Relaxed point defects in Be4WN4 (P3m1)

Each is one defect in a periodic cell, named by the atoms that it adds and removes. Nearby atoms may have rearranged, and its site needn't be the most stable one. Unless it was free, the lattice is the bulk crystal's, which may come from another functional.

One interstitial N atom (Be108N109W27, charge +2, atomic moments summing to 0.8 μB), loosely relaxed in r2SCAN:
244
Lattice="8.5352 0 0 4.2676 7.3917 0 0 0 29.6543" pbc="T T T"
N 7.103 2.459 0.031
N 2.833 4.9 0.044
N 5.675 4.903 0.031
N 8.529 4.904 0.035
N 4.265 7.378 0.041
N 9.939 7.379 0.039
N 7.1 7.301 0.069
W 1.415 0.766 1.316
W 4.251 0.76 1.31
W 7.102 0.812 1.269
W 5.678 3.287 1.255
W 8.524 3.282 1.254
W 4.252 5.732 1.281
W 7.102 5.704 1.286
W 9.95 5.741 1.278
W 2.841 3.336 1.371
N 4.261 2.455 2.697
N 7.095 2.467 2.662
N 9.929 2.46 2.697
N 5.672 4.891 2.683
N 8.52 4.892 2.684
N 11.361 4.932 2.71
N 7.097 7.361 2.711
N 9.948 7.385 2.691
N 12.778 7.383 2.691
Be 2.85 1.605 3.489
Be 5.685 1.615 3.48
Be 8.543 1.612 3.481
Be 4.303 4.07 3.497
Be 7.118 4.059 3.485
Be 9.927 4.075 3.499
Be 5.695 6.531 3.49
Be 8.537 6.534 3.489
Be 11.381 6.549 3.487
N 2.848 1.615 5.09
N 5.694 1.616 5.087
N 8.537 1.614 5.087
N 4.272 4.078 5.095
N 7.114 4.077 5.09
N 9.96 4.08 5.097
N 5.692 6.539 5.09
N 8.539 6.54 5.091
N 11.383 6.543 5.092
W 1.426 2.434 6.334
W 4.271 2.435 6.334
W 7.117 2.436 6.332
W 2.851 4.9 6.335
W 5.692 4.9 6.336
W 8.537 4.899 6.336
W 4.271 7.363 6.334
W 7.115 7.365 6.334
W 9.961 7.366 6.332
N 2.843 1.624 7.734
N 5.688 1.625 7.732
N 8.533 1.624 7.733
N 4.266 4.088 7.735
N 7.11 4.088 7.733
N 9.955 4.088 7.733
N 5.688 6.552 7.734
N 8.532 6.553 7.732
N 11.378 6.553 7.733
Be 1.438 0.784 8.507
Be 4.283 0.784 8.506
Be 7.128 0.784 8.506
Be 2.86 3.248 8.507
Be 5.706 3.247 8.507
Be 8.55 3.248 8.506
Be 4.283 5.712 8.507
Be 7.128 5.712 8.507
Be 9.973 5.712 8.506
N 1.438 0.792 10.115
N 4.282 0.791 10.114
N 7.127 0.791 10.114
N 2.86 3.256 10.115
N 5.705 3.255 10.115
N 8.55 3.256 10.114
N 4.282 5.719 10.115
N 7.128 5.719 10.114
N 9.972 5.72 10.113
W 1.435 2.438 11.35
W 4.28 2.435 11.35
W 2.856 4.902 11.35
W 7.126 2.436 11.35
W 5.704 4.902 11.35
W 8.548 4.903 11.35
W 4.28 7.365 11.35
W 7.126 7.364 11.35
W 9.97 7.365 11.35
N 1.44 0.789 12.762
N 4.285 0.789 12.762
N 7.13 0.788 12.762
N 2.863 3.252 12.761
N 5.707 3.252 12.761
N 8.553 3.253 12.762
N 4.285 5.716 12.762
N 7.13 5.716 12.762
N 9.975 5.716 12.762
Be 2.848 1.632 13.538
Be 5.693 1.632 13.537
Be 8.539 1.632 13.537
Be 4.271 4.095 13.537
Be 7.116 4.096 13.536
Be 9.962 4.095 13.537
Be 5.693 6.56 13.537
Be 8.538 6.56 13.537
Be 11.384 6.559 13.536
N 2.851 1.634 15.161
N 5.696 1.634 15.161
N 8.541 1.634 15.16
N 4.274 4.098 15.16
N 7.119 4.098 15.16
N 9.964 4.098 15.16
N 5.696 6.561 15.16
N 8.541 6.561 15.16
N 11.386 6.562 15.161
Be 1.426 0.817 15.294
Be 4.271 0.817 15.294
Be 7.116 0.817 15.288
Be 2.848 3.281 15.297
Be 5.693 3.281 15.293
Be 8.538 3.281 15.292
Be 4.271 5.745 15.29
Be 7.116 5.745 15.291
Be 9.961 5.745 15.29
Be 2.849 1.639 16.837
Be 5.695 1.64 16.837
Be 8.538 1.64 16.837
Be 4.273 4.105 16.837
Be 7.117 4.105 16.836
Be 9.96 4.105 16.837
Be 5.694 6.566 16.837
Be 8.539 6.566 16.837
Be 11.384 6.568 16.838
N 1.422 0.826 17.519
N 4.267 0.826 17.519
N 7.112 0.826 17.523
N 2.845 3.291 17.517
N 5.69 3.291 17.519
N 8.534 3.291 17.52
N 4.268 5.754 17.522
N 7.112 5.754 17.521
N 9.957 5.754 17.522
Be 2.844 0.008 18.346
Be 5.687 0.009 18.344
Be 8.536 0.009 18.344
Be 4.266 2.474 18.344
Be 7.111 2.476 18.345
Be 9.957 2.474 18.344
Be 5.691 4.936 18.347
Be 8.532 4.936 18.347
Be 11.379 4.934 18.344
N 2.84 0.019 19.978
N 5.686 0.018 19.978
N 8.53 0.018 19.978
N 4.263 2.482 19.974
N 7.108 2.481 19.978
N 9.952 2.482 19.974
N 5.685 4.947 19.98
N 8.531 4.947 19.98
N 11.375 4.947 19.976
Be 1.421 0.835 20.075
Be 4.267 0.835 20.076
Be 7.111 0.834 20.06
Be 2.844 3.299 20.085
Be 5.689 3.299 20.081
Be 8.534 3.299 20.081
Be 4.266 5.763 20.069
Be 7.111 5.763 20.085
Be 9.956 5.763 20.069
Be 2.841 0.03 21.65
Be 4.26 2.485 21.643
Be 9.956 2.485 21.643
Be 11.376 4.947 21.647
Be 5.685 0.022 21.652
Be 8.531 0.022 21.652
Be 7.108 2.484 21.651
Be 5.682 4.949 21.655
Be 8.534 4.949 21.655
N 2.843 3.304 22.338
N 1.421 0.842 22.354
N 4.266 0.842 22.353
N 7.111 0.839 22.37
N 5.687 3.303 22.353
N 8.534 3.303 22.353
N 4.265 5.769 22.364
N 7.111 5.769 22.357
N 9.957 5.769 22.363
Be 11.378 6.581 23.147
Be 2.843 1.683 23.162
Be 5.676 1.674 23.151
Be 8.545 1.674 23.151
Be 4.256 4.115 23.162
Be 7.11 4.128 23.168
Be 9.965 4.115 23.162
Be 5.701 6.596 23.16
Be 8.521 6.596 23.16
Be 7.107 0.845 24.767
N 2.844 1.668 24.794
N 5.694 1.664 24.794
N 8.527 1.664 24.794
N 4.277 4.143 24.796
N 7.111 4.13 24.815
N 9.945 4.143 24.796
Be 4.267 5.787 24.813
Be 9.948 5.787 24.814
N 5.691 6.596 24.806
N 8.531 6.596 24.807
N 11.378 6.594 24.798
Be 1.414 0.851 24.867
Be 4.266 0.85 24.867
Be 5.686 3.313 24.881
Be 8.529 3.314 24.881
Be 7.108 5.777 24.883
Be 2.84 3.329 24.991
Be 2.842 1.622 26.434
Be 5.739 1.62 26.454
Be 8.476 1.616 26.452
Be 7.108 4.135 26.493
Be 4.283 4.213 26.454
Be 9.936 4.215 26.455
Be 5.682 6.602 26.487
Be 8.535 6.601 26.488
Be 11.377 6.61 26.476
N 2.839 3.379 27.029
N 7.106 0.844 27.24
N 1.394 0.858 27.175
N 4.28 0.859 27.18
N 5.69 3.311 27.21
N 8.524 3.313 27.214
N 4.264 5.788 27.241
N 7.106 5.785 27.231
N 9.949 5.789 27.241
Be 4.326 2.495 27.803
Be 9.889 2.492 27.792
Be 5.687 0.014 28.019
Be 8.519 0.013 28.021
Be 2.835 0.059 28.038
Be 7.106 2.481 28.006
Be 5.69 4.973 28.018
Be 8.519 4.97 28.019
Be 11.372 4.991 28
N 2.823 2.09 28.945
N 1.601 2.372 29.637
N 4.064 2.371 29.626

One interstitial Be atom (Be109N108W27, charge +2), loosely relaxed in r2SCAN:
244
Lattice="8.5352 0 0 4.2676 7.3917 0 0 0 29.6543" pbc="T T T"
N 0.043 0.041 0.001
N 2.78 0.043 0.001
N 5.679 0.016 0.022
N 1.413 2.419 0.001
N 4.255 2.478 0.018
N 7.103 2.477 0.018
N 5.678 4.943 0.017
N 8.523 4.941 0.021
N 11.369 4.941 0.02
W 4.257 0.839 1.259
W 7.104 0.837 1.259
W 2.841 3.294 1.263
W 5.682 3.295 1.258
W 8.52 3.296 1.26
W 4.264 5.755 1.261
W 7.097 5.754 1.258
W 9.949 5.758 1.26
W 1.414 0.831 1.397
N 2.85 0.01 2.695
N 5.675 0.024 2.655
N 8.502 0.014 2.692
N 4.25 2.484 2.662
N 7.102 2.484 2.662
N 9.941 2.504 2.689
N 8.518 4.949 2.657
N 11.367 4.949 2.659
N 5.675 4.953 2.662
Be 5.695 1.635 3.456
Be 2.88 1.653 3.475
Be 8.508 1.657 3.476
Be 4.266 4.108 3.458
Be 7.123 4.107 3.457
Be 9.963 4.107 3.461
Be 5.697 6.538 3.476
Be 8.539 6.568 3.46
Be 11.384 6.566 3.461
N 2.847 1.641 5.076
N 5.692 1.642 5.069
N 8.537 1.643 5.077
N 4.269 4.106 5.07
N 7.115 4.106 5.069
N 9.959 4.107 5.073
N 5.692 6.569 5.077
N 8.538 6.567 5.072
N 11.381 6.568 5.073
W 1.428 2.459 6.317
W 4.271 2.458 6.316
W 7.116 2.459 6.315
W 2.848 4.92 6.317
W 5.694 4.921 6.316
W 8.538 4.921 6.316
W 4.271 7.385 6.316
W 7.118 7.384 6.317
W 9.96 7.386 6.315
N 2.844 1.645 7.724
N 5.689 1.645 7.722
N 8.533 1.645 7.722
N 4.267 4.108 7.723
N 7.111 4.108 7.723
N 9.956 4.108 7.723
N 5.689 6.572 7.724
N 8.534 6.572 7.723
N 11.379 6.573 7.722
Be 1.438 0.802 8.493
Be 4.284 0.802 8.492
Be 7.128 0.803 8.492
Be 2.861 3.266 8.493
Be 5.706 3.266 8.493
Be 8.551 3.266 8.493
Be 4.284 5.73 8.493
Be 7.128 5.729 8.493
Be 9.974 5.73 8.492
N 1.436 0.8 10.107
N 4.283 0.798 10.106
N 7.128 0.8 10.106
N 2.86 3.263 10.107
N 5.705 3.263 10.107
N 8.55 3.263 10.107
N 4.282 5.728 10.107
N 7.128 5.728 10.107
N 9.973 5.727 10.106
W 1.435 2.448 11.345
W 4.281 2.446 11.344
W 7.125 2.447 11.344
W 2.856 4.913 11.344
W 5.703 4.913 11.344
W 8.55 4.913 11.344
W 4.28 7.378 11.344
W 7.124 7.379 11.343
W 9.971 7.376 11.344
N 1.44 0.799 12.757
N 4.285 0.799 12.757
N 7.13 0.799 12.757
N 2.863 3.262 12.756
N 5.708 3.263 12.756
N 8.553 3.262 12.756
N 4.285 5.727 12.756
N 7.13 5.727 12.756
N 9.975 5.727 12.757
Be 2.851 1.639 13.527
Be 5.694 1.638 13.528
Be 8.537 1.639 13.527
Be 4.272 4.102 13.528
Be 7.116 4.102 13.528
Be 9.962 4.1 13.527
Be 5.694 6.563 13.527
Be 8.538 6.566 13.527
Be 11.386 6.566 13.527
N 2.851 1.634 15.158
N 5.697 1.634 15.157
N 8.542 1.634 15.158
N 4.274 4.098 15.157
N 7.12 4.098 15.157
N 9.965 4.098 15.156
N 5.697 6.562 15.158
N 8.542 6.562 15.156
N 11.387 6.562 15.156
Be 1.426 0.817 15.267
Be 4.271 0.817 15.281
Be 7.116 0.817 15.281
Be 2.849 3.281 15.28
Be 5.694 3.281 15.281
Be 8.539 3.281 15.28
Be 4.271 5.745 15.281
Be 7.116 5.745 15.281
Be 9.961 5.745 15.268
Be 2.847 1.635 16.838
Be 5.694 1.636 16.837
Be 8.542 1.635 16.838
Be 4.272 4.1 16.837
Be 7.117 4.101 16.837
Be 9.962 4.105 16.835
Be 5.694 6.567 16.838
Be 8.543 6.562 16.836
Be 11.381 6.562 16.836
N 1.423 0.822 17.537
N 4.268 0.821 17.526
N 7.112 0.821 17.526
N 2.845 3.286 17.527
N 5.69 3.286 17.527
N 8.536 3.286 17.527
N 4.267 5.75 17.526
N 7.114 5.75 17.526
N 9.958 5.749 17.533
Be 4.265 2.465 18.349
Be 7.113 2.464 18.349
Be 9.957 2.476 18.346
Be 5.689 4.93 18.349
Be 7.12 7.388 18.346
Be 12.793 7.388 18.346
Be 5.689 0.004 18.351
Be 2.846 4.928 18.351
Be 8.532 4.928 18.351
N 2.839 0.007 19.986
N 5.685 0.006 19.991
N 8.532 0.007 19.986
Be 1.421 0.822 20.017
N 4.263 2.47 19.986
N 7.108 2.47 19.986
N 9.953 2.468 19.987
N 5.685 4.934 19.986
N 8.531 4.934 19.991
N 11.375 4.934 19.991
Be 4.266 0.823 20.086
Be 7.112 0.823 20.087
Be 2.844 3.286 20.086
Be 5.689 3.286 20.072
Be 8.534 3.286 20.085
Be 4.267 5.751 20.086
Be 7.111 5.751 20.085
Be 9.956 5.75 20.066
Be 0.012 0.017 21.661
Be 2.824 0.016 21.661
Be 5.685 0.008 21.667
Be 1.417 2.451 21.662
Be 4.266 2.472 21.66
Be 7.105 2.472 21.66
Be 5.686 4.931 21.66
Be 8.529 4.934 21.667
Be 11.377 4.934 21.667
N 1.42 0.824 22.412
N 4.262 0.827 22.37
N 7.114 0.827 22.369
N 2.844 3.283 22.371
N 5.688 3.288 22.375
N 8.532 3.283 22.371
N 4.27 5.753 22.371
N 7.106 5.753 22.37
N 9.956 5.752 22.393
Be 2.858 1.654 23.183
Be 5.688 1.653 23.186
Be 8.517 1.654 23.183
Be 4.272 4.105 23.185
Be 7.104 4.105 23.185
Be 9.955 4.081 23.159
Be 5.688 6.555 23.182
Be 8.509 6.588 23.159
Be 11.402 6.588 23.159
Be 9.952 5.757 24.729
Be 1.417 0.828 24.795
N 2.84 1.644 24.839
N 5.688 1.644 24.832
N 8.536 1.644 24.839
N 4.265 4.109 24.831
N 7.112 4.109 24.831
N 9.956 4.112 24.8
N 5.688 6.576 24.839
N 8.535 6.572 24.8
N 11.376 6.571 24.8
Be 4.262 0.828 24.905
Be 7.108 0.828 24.907
Be 2.839 3.292 24.9
Be 5.685 3.292 24.932
Be 8.53 3.292 24.902
Be 4.262 5.757 24.901
Be 7.107 5.757 24.901
Be 9.954 4.19 26.444
Be 8.594 6.539 26.447
Be 11.311 6.536 26.446
Be 2.837 1.647 26.518
Be 5.684 1.634 26.507
Be 8.535 1.647 26.519
Be 4.252 4.119 26.505
Be 7.12 4.121 26.506
Be 5.686 6.577 26.517
N 4.271 0.813 27.218
N 7.094 0.813 27.219
N 2.831 3.313 27.221
N 5.683 3.294 27.223
N 8.536 3.314 27.221
N 4.242 5.755 27.218
N 7.125 5.756 27.218
N 9.95 5.759 27.232
N 1.413 0.831 27.274
Be 5.682 0.008 28.025
Be 4.275 2.488 28.028
Be 7.088 2.486 28.028
Be 9.951 2.735 27.983
Be 5.68 4.917 28.029
Be 8.529 4.941 28.025
Be 11.368 4.941 28.026
Be 7.317 7.277 27.981
Be 12.579 7.273 27.98
Be 1.41 0.839 28.868

One interstitial W atom (Be108N108W28, charge +4), loosely relaxed in r2SCAN:
244
Lattice="8.5352 0 0 4.2676 7.3917 0 0 0 29.6543" pbc="T T T"
N 2.832 0.08 0.001
N 4.441 2.527 0.042
N 7.096 2.51 0.045
N 9.755 2.526 0.039
N 5.692 0.034 0.067
N 8.504 0.034 0.067
N 5.684 4.984 0.062
N 8.511 4.983 0.063
N 11.368 4.975 0.059
W 2.833 3.322 1.242
W 1.375 0.861 1.323
W 4.293 0.864 1.324
W 7.102 0.867 1.307
W 5.713 3.372 1.338
W 8.491 3.369 1.338
W 4.256 5.797 1.314
W 7.1 5.813 1.283
W 9.954 5.789 1.312
N 2.823 0.09 2.684
N 5.672 0.064 2.701
N 8.514 0.068 2.704
N 4.233 2.543 2.682
N 7.092 2.53 2.72
N 9.948 2.542 2.682
N 5.688 5.012 2.7
N 8.493 5.016 2.696
N 11.365 4.992 2.715
Be 2.848 1.693 3.515
Be 5.715 1.678 3.524
Be 8.521 1.684 3.523
Be 4.236 4.139 3.516
Be 10.003 4.135 3.516
Be 7.116 4.168 3.532
Be 5.698 6.606 3.52
Be 8.54 6.604 3.52
Be 11.387 6.585 3.518
N 2.849 1.673 5.109
N 5.691 1.672 5.112
N 8.538 1.674 5.112
N 4.271 4.138 5.109
N 7.117 4.139 5.116
N 9.96 4.138 5.108
N 5.695 6.602 5.109
N 8.537 6.603 5.109
N 11.383 6.602 5.109
W 2.851 0.023 6.353
W 5.695 0.022 6.353
W 8.542 0.021 6.352
W 4.271 2.49 6.353
W 7.116 2.49 6.355
W 9.964 2.489 6.352
W 5.696 4.954 6.353
W 8.543 4.955 6.353
W 11.384 4.954 6.352
N 2.844 1.675 7.751
N 5.688 1.674 7.75
N 8.535 1.674 7.752
N 4.266 4.14 7.75
N 7.112 4.14 7.753
N 9.957 4.139 7.752
N 5.689 6.603 7.753
N 8.534 6.604 7.752
N 11.379 6.603 7.752
Be 1.439 0.828 8.526
Be 4.284 0.829 8.525
Be 7.129 0.828 8.524
Be 2.862 3.292 8.524
Be 5.706 3.292 8.523
Be 8.552 3.292 8.525
Be 4.284 5.757 8.525
Be 7.129 5.757 8.526
Be 9.974 5.757 8.525
N 1.439 0.813 10.133
N 4.286 0.814 10.132
N 7.129 0.814 10.131
N 2.864 3.277 10.131
N 5.707 3.277 10.129
N 8.552 3.276 10.131
N 4.285 5.74 10.132
N 7.13 5.741 10.133
N 9.974 5.741 10.132
W 1.437 2.464 11.367
W 4.282 2.463 11.367
W 7.123 2.463 11.366
W 2.857 4.925 11.367
W 5.703 4.922 11.366
W 8.548 4.923 11.367
W 4.278 7.388 11.367
W 7.127 7.389 11.367
W 9.972 7.389 11.367
N 1.441 0.806 12.783
N 4.286 0.806 12.783
N 7.131 0.806 12.784
N 2.864 3.27 12.784
N 5.708 3.27 12.783
N 8.553 3.27 12.783
N 4.286 5.733 12.783
N 7.131 5.733 12.782
N 9.976 5.733 12.782
Be 2.851 1.638 13.534
Be 5.696 1.642 13.535
Be 8.542 1.641 13.534
Be 4.276 4.104 13.536
Be 7.118 4.102 13.537
Be 9.962 4.105 13.536
Be 5.696 6.566 13.535
Be 8.542 6.564 13.535
Be 11.386 6.564 13.534
Be 1.428 0.813 15.249
Be 4.273 0.813 15.243
Be 7.118 0.813 15.238
N 2.854 1.63 15.169
N 5.699 1.629 15.169
N 8.543 1.63 15.169
Be 2.851 3.277 15.243
N 4.276 4.094 15.17
N 7.121 4.094 15.17
N 9.967 4.093 15.17
N 5.699 6.558 15.168
N 8.543 6.558 15.168
N 11.389 6.558 15.168
Be 5.695 3.277 15.262
Be 8.541 3.277 15.256
Be 4.273 5.741 15.255
Be 7.118 5.741 15.253
Be 9.963 5.741 15.26
Be 2.852 1.628 16.838
Be 5.697 1.623 16.837
Be 8.538 1.625 16.837
Be 4.27 4.093 16.838
Be 7.119 4.095 16.837
Be 9.965 4.092 16.838
Be 5.695 6.558 16.836
Be 8.54 6.56 16.836
Be 11.387 6.561 16.835
N 9.96 5.74 17.55
N 1.424 0.81 17.559
N 4.269 0.81 17.563
N 7.114 0.809 17.563
N 2.847 3.274 17.564
N 5.692 3.274 17.552
N 8.537 3.274 17.555
N 4.269 5.74 17.553
N 7.114 5.74 17.554
Be 1.418 2.45 18.334
Be 4.272 2.453 18.334
Be 7.11 2.454 18.335
Be 5.688 4.919 18.336
Be 8.537 4.922 18.336
Be 11.378 4.926 18.337
Be 4.268 7.376 18.341
Be 7.11 7.377 18.339
Be 9.958 7.373 18.341
Be 1.421 0.804 19.998
Be 4.266 0.804 19.985
Be 7.111 0.805 19.99
N 1.418 2.451 19.986
N 4.262 2.451 19.986
N 7.108 2.452 19.985
Be 2.844 3.267 19.968
Be 5.689 3.269 20.004
Be 8.534 3.269 19.992
N 2.84 4.914 19.986
N 5.685 4.916 19.984
N 8.53 4.916 19.983
Be 4.266 5.732 20.016
Be 7.111 5.732 20.008
Be 9.957 5.732 20.027
N 4.263 7.38 19.994
N 7.108 7.381 19.993
N 9.953 7.381 19.994
Be 4.261 2.459 21.64
Be 7.11 2.459 21.638
Be 9.952 2.462 21.64
Be 2.841 4.891 21.642
Be 5.685 4.904 21.639
Be 8.529 4.901 21.638
Be 4.26 7.375 21.654
Be 7.109 7.367 21.653
Be 9.952 7.378 21.654
N 1.417 0.8 22.427
N 4.264 0.8 22.436
N 7.108 0.8 22.427
N 2.84 3.266 22.419
N 5.685 3.268 22.395
N 8.531 3.268 22.4
N 4.264 5.72 22.403
N 7.108 5.727 22.401
N 9.951 5.72 22.396
Be 2.839 1.631 23.122
Be 5.694 1.645 23.129
Be 8.531 1.64 23.13
Be 11.373 6.506 23.147
Be 4.274 4.083 23.163
Be 7.109 4.094 23.157
Be 9.947 4.088 23.164
Be 5.684 6.517 23.152
Be 8.536 6.51 23.154
Be 4.275 0.794 24.646
Be 1.406 0.794 24.671
Be 7.106 0.78 24.654
N 2.843 1.607 24.78
N 5.694 1.613 24.787
N 8.527 1.611 24.789
Be 2.838 3.268 24.754
Be 5.69 3.265 24.799
Be 8.523 3.265 24.791
N 4.267 4.069 24.837
N 7.11 4.087 24.81
N 9.952 4.069 24.838
Be 4.253 5.714 24.806
Be 7.107 5.734 24.819
Be 9.955 5.715 24.828
N 5.679 6.545 24.823
N 8.538 6.547 24.826
N 11.376 6.532 24.805
Be 2.863 1.54 26.352
Be 5.759 1.568 26.399
Be 8.445 1.567 26.397
Be 4.286 4.057 26.51
Be 7.108 4.1 26.472
Be 9.924 4.055 26.511
Be 5.632 6.501 26.46
Be 8.569 6.521 26.471
Be 11.374 6.556 26.454
N 7.106 0.8 27.247
N 5.752 3.3 27.223
N 8.463 3.298 27.222
N 7.103 5.712 27.215
N 1.393 0.856 27.343
N 4.291 0.874 27.334
N 2.837 3.303 27.257
N 4.262 5.738 27.265
N 9.947 5.743 27.26
Be 7.107 2.546 28.004
Be 7.055 7.069 28.025
Be 5.656 4.926 28.062
Be 8.542 4.938 28.06
Be 11.368 5.021 28.06
Be 10.008 7.336 28.068
Be 12.726 7.332 28.071
Be 5.019 2.299 28.212
Be 9.203 2.297 28.2
W 2.836 1.926 28.619

N in place of one Be atom (Be107N109W27, charge -1), loosely relaxed in r2SCAN:
243
Lattice="8.5352 0 0 4.2676 7.3917 0 0 0 29.6543" pbc="T T T"
N 2.849 0.032 0.012
N 5.688 0.034 0.012
N 8.535 0.03 0.005
N 4.269 2.495 0.016
N 7.11 2.498 0.008
N 9.96 2.501 0.01
N 5.688 4.961 0.014
N 8.537 4.965 0.014
N 11.383 4.962 0.016
W 1.425 0.852 1.247
W 7.111 0.851 1.248
W 8.531 3.32 1.248
W 4.268 0.852 1.255
W 2.85 3.317 1.255
W 5.691 3.318 1.255
W 4.269 5.779 1.254
W 7.114 5.779 1.253
W 9.958 5.783 1.253
N 2.835 0.038 2.674
N 5.682 0.039 2.675
N 8.526 0.04 2.671
N 4.259 2.502 2.676
N 7.104 2.502 2.672
N 9.947 2.503 2.67
N 5.681 4.967 2.676
N 8.526 4.966 2.675
N 11.371 4.967 2.676
Be 2.85 1.657 3.422
Be 5.697 1.657 3.424
Be 8.541 1.658 3.421
Be 4.273 4.122 3.425
Be 7.119 4.122 3.424
Be 9.963 4.122 3.423
Be 5.696 6.587 3.424
Be 8.541 6.585 3.425
Be 11.385 6.587 3.424
N 2.849 1.645 5.054
N 5.695 1.645 5.055
N 8.54 1.645 5.053
N 4.273 4.107 5.056
N 7.117 4.108 5.055
N 9.962 4.108 5.055
N 5.695 6.572 5.056
N 8.54 6.572 5.056
N 11.385 6.571 5.056
W 0.005 0.003 6.296
W 2.851 0.004 6.295
W 5.695 0.003 6.296
W 1.429 2.464 6.295
W 4.272 2.463 6.296
W 7.119 2.465 6.296
W 2.851 4.927 6.295
W 5.695 4.928 6.296
W 8.54 4.928 6.295
N 2.843 1.652 7.705
N 5.688 1.652 7.705
N 8.533 1.652 7.705
N 4.266 4.115 7.704
N 7.111 4.115 7.705
N 9.956 4.115 7.705
N 5.689 6.579 7.704
N 8.533 6.579 7.704
N 11.378 6.579 7.704
Be 1.437 0.806 8.466
Be 4.282 0.806 8.467
Be 7.126 0.806 8.466
Be 2.859 3.27 8.467
Be 5.704 3.27 8.467
Be 8.549 3.27 8.467
Be 4.282 5.734 8.466
Be 7.127 5.734 8.466
Be 9.972 5.734 8.466
N 1.434 0.792 10.081
N 4.279 0.792 10.082
N 7.123 0.793 10.081
N 2.858 3.259 10.083
N 5.699 3.257 10.082
N 8.547 3.257 10.083
N 4.279 5.719 10.081
N 7.124 5.721 10.082
N 9.969 5.721 10.081
W 1.434 2.435 11.321
W 4.274 2.433 11.324
W 7.12 2.435 11.321
W 2.852 4.904 11.322
W 5.699 4.902 11.323
W 8.544 4.902 11.321
W 4.275 7.363 11.32
W 7.121 7.366 11.323
W 9.966 7.363 11.321
N 1.434 0.782 12.73
N 4.281 0.78 12.733
N 7.126 0.782 12.729
N 2.856 3.248 12.732
N 5.705 3.248 12.731
N 8.548 3.248 12.732
N 4.28 5.712 12.73
N 7.126 5.71 12.733
N 9.97 5.71 12.734
Be 2.831 1.617 13.522
Be 5.696 1.617 13.524
Be 8.528 1.615 13.535
Be 4.263 4.093 13.526
Be 7.109 4.083 13.529
Be 9.95 4.085 13.529
Be 8.531 6.544 13.526
Be 5.676 6.552 13.535
Be 11.382 6.552 13.536
N 2.845 1.613 15.132
N 5.681 1.613 15.134
N 8.531 1.616 15.142
N 4.263 4.07 15.136
N 7.107 4.076 15.147
N 9.955 4.075 15.146
N 5.689 6.538 15.143
N 8.531 6.54 15.145
N 11.373 6.537 15.143
Be 4.26 0.797 15.281
Be 2.838 3.258 15.292
Be 5.681 3.258 15.303
Be 8.528 3.262 15.326
Be 7.107 5.722 15.312
Be 9.949 5.721 15.32
Be 1.417 0.797 15.362
Be 7.102 0.797 15.371
Be 4.259 5.718 15.371
Be 2.854 1.613 16.818
Be 5.663 1.61 16.822
Be 8.532 1.629 16.823
Be 4.255 4.053 16.827
Be 7.093 4.072 16.847
Be 9.966 4.068 16.847
Be 5.702 6.533 16.826
Be 11.354 6.529 16.825
Be 8.528 6.561 16.844
N 1.425 0.805 17.427
N 7.087 0.804 17.422
N 4.254 5.708 17.427
N 4.253 0.801 17.498
N 2.838 3.253 17.496
N 5.669 3.255 17.49
N 8.523 3.261 17.482
N 7.099 5.727 17.495
N 9.945 5.725 17.489
Be 7.082 2.391 18.341
Be 8.528 4.915 18.329
Be 4.252 7.36 18.292
Be 1.434 2.388 18.356
Be 4.246 2.413 18.362
Be 2.866 4.919 18.382
Be 5.631 4.914 18.363
Be 7.078 7.387 18.375
Be 9.969 7.372 18.383
N 12.779 7.354 19.829
N 7.096 2.449 19.943
N 8.507 4.887 19.95
N 4.248 2.425 19.984
N 9.936 2.44 19.963
Be 8.52 3.246 19.972
N 2.835 4.899 19.997
N 5.659 4.897 19.979
Be 7.086 5.697 20.05
N 7.089 7.348 19.985
N 9.942 7.345 19.987
Be 2.828 3.256 20.117
Be 5.674 3.251 20.072
Be 9.942 5.692 20.121
Be 4.257 0.764 20.182
Be 4.252 5.81 20.249
Be 1.307 0.728 20.273
Be 7.185 0.742 20.264
Be 7.114 2.496 21.615
Be 9.914 2.47 21.635
Be 8.504 4.888 21.65
Be 7.068 7.249 21.636
Be 4.255 2.432 21.662
Be 2.839 4.909 21.704
Be 5.66 4.867 21.67
Be 10.007 7.244 21.657
N 1.351 0.793 22.15
N 7.114 0.853 22.115
N 4.244 0.785 22.342
N 9.889 5.675 22.312
N 2.808 3.217 22.364
N 5.695 3.221 22.362
N 8.512 3.286 22.405
N 4.276 5.529 22.368
N 7.096 5.702 22.369
N 8.484 0.649 22.806
Be 5.51 6.553 23.116
Be 8.537 6.559 23.144
Be 2.836 1.665 23.177
Be 5.714 1.659 23.162
Be 4.27 4.069 23.193
Be 7.113 4.124 23.204
Be 9.936 4.133 23.184
Be 11.876 6.677 23.19
Be 8.521 2.041 23.512
N 2.84 1.658 24.818
N 5.718 1.655 24.812
N 9.98 4.165 24.841
Be 7.104 5.807 24.825
Be 10.005 5.817 24.771
N 5.681 6.614 24.803
N 8.554 6.595 24.796
N 11.434 6.618 24.81
Be 4.275 0.845 24.873
Be 2.841 3.312 24.924
Be 5.702 3.306 24.94
N 4.277 4.1 24.851
N 7.109 4.156 24.854
N 8.551 1.773 25.03
Be 4.286 5.748 25.03
Be 1.404 0.866 25.057
Be 7.148 0.87 25.081
Be 8.545 3.411 25.218
Be 2.875 1.668 26.513
Be 5.672 1.665 26.513
Be 4.272 4.099 26.525
Be 7.069 4.205 26.533
Be 10.023 4.219 26.522
Be 5.724 6.593 26.506
Be 8.556 6.589 26.484
Be 11.374 6.586 26.506
Be 8.55 1.716 26.628
N 1.44 0.86 27.213
N 4.274 0.861 27.211
N 7.109 0.862 27.208
N 2.854 3.326 27.228
N 5.689 3.322 27.228
N 8.542 3.385 27.211
N 4.277 5.783 27.194
N 7.112 5.804 27.233
N 9.977 5.806 27.241
Be 2.855 0.03 28.025
Be 5.694 0.029 28.027
Be 8.543 0.021 28.019
Be 1.472 2.538 28.029
Be 4.272 2.495 28.037
Be 7.072 2.528 28.027
Be 5.68 4.978 28.036
Be 8.542 4.973 28.03
Be 11.395 4.979 28.04
